Relaxed surfaces of Ta3C4Sc2Hg2 (R-3m)

Miller indices refer to the conventional cell with roughly a = 3.2 Å, c = 52.8 Å. A slab's termination, or an adsorbate's site, needn't be the most stable one. Unless it was free, the lattice is the bulk crystal's, which may come from another functional.

A (0001) slab with O added as an adsorbate (C12Hg6OSc6Ta9), relaxed in r2SCAN with the first 27 atoms held:
34
Lattice="0 5.5486 0 -4.8052 2.7743 0 0 0 29.9169" pbc="T T F"
Hg 0 0 6.197
Hg -1.602 2.774 6.197
Hg -3.203 5.549 6.197
Sc -1.602 0.925 8.649
Sc -3.203 3.699 8.649
Sc 0 3.699 8.649
C 0 0 9.888
C -1.602 2.774 9.888
C -3.203 5.549 9.888
Ta -3.203 1.85 11.148
Ta 0 1.85 11.148
Ta -1.602 4.624 11.148
C -1.602 0.925 12.451
C -3.203 3.699 12.451
C 0 3.699 12.451
Ta 0 0 13.708
Ta -1.602 2.774 13.708
Ta -3.203 5.549 13.708
C -3.203 1.85 14.966
C 0 1.85 14.966
C -1.602 4.624 14.966
Ta -1.602 0.925 16.269
Ta -3.203 3.699 16.269
Ta 0 3.699 16.269
C 0 0 17.529
C -1.602 2.774 17.529
C -3.203 5.549 17.529
Sc -3.214 1.856 18.767
Sc -4.794 4.63 18.767
Sc -1.602 4.611 18.767
Hg -0.009 0.005 21.162
Hg -1.602 2.764 21.162
Hg -3.195 5.554 21.162
O -1.602 0.925 22.432

A (0001) slab with O added as an adsorbate (C12Hg6OSc6Ta9), relaxed in r2SCAN with the first 27 atoms held:
34
Lattice="0 5.5486 0 -4.8052 2.7743 0 0 0 29.9169" pbc="T T F"
Hg 0 0 6.197
Hg -1.602 2.774 6.197
Hg -3.203 5.549 6.197
Sc -1.602 0.925 8.649
Sc -3.203 3.699 8.649
Sc 0 3.699 8.649
C 0 0 9.888
C -1.602 2.774 9.888
C -3.203 5.549 9.888
Ta -3.203 1.85 11.148
Ta 0 1.85 11.148
Ta -1.602 4.624 11.148
C -1.602 0.925 12.451
C -3.203 3.699 12.451
C 0 3.699 12.451
Ta 0 0 13.708
Ta -1.602 2.774 13.708
Ta -3.203 5.549 13.708
C -3.203 1.85 14.966
C 0 1.85 14.966
C -1.602 4.624 14.966
Ta -1.602 0.925 16.269
Ta -3.203 3.699 16.269
Ta 0 3.699 16.269
C 0 0 17.529
C -1.602 2.774 17.529
C -3.203 5.549 17.529
Sc -3.203 1.85 18.741
Sc 0 1.85 18.776
Sc -1.602 4.624 18.776
Hg -0.017 0.01 21.179
Hg -1.585 2.784 21.179
Hg -3.203 5.529 21.179
O -3.203 1.85 22.416
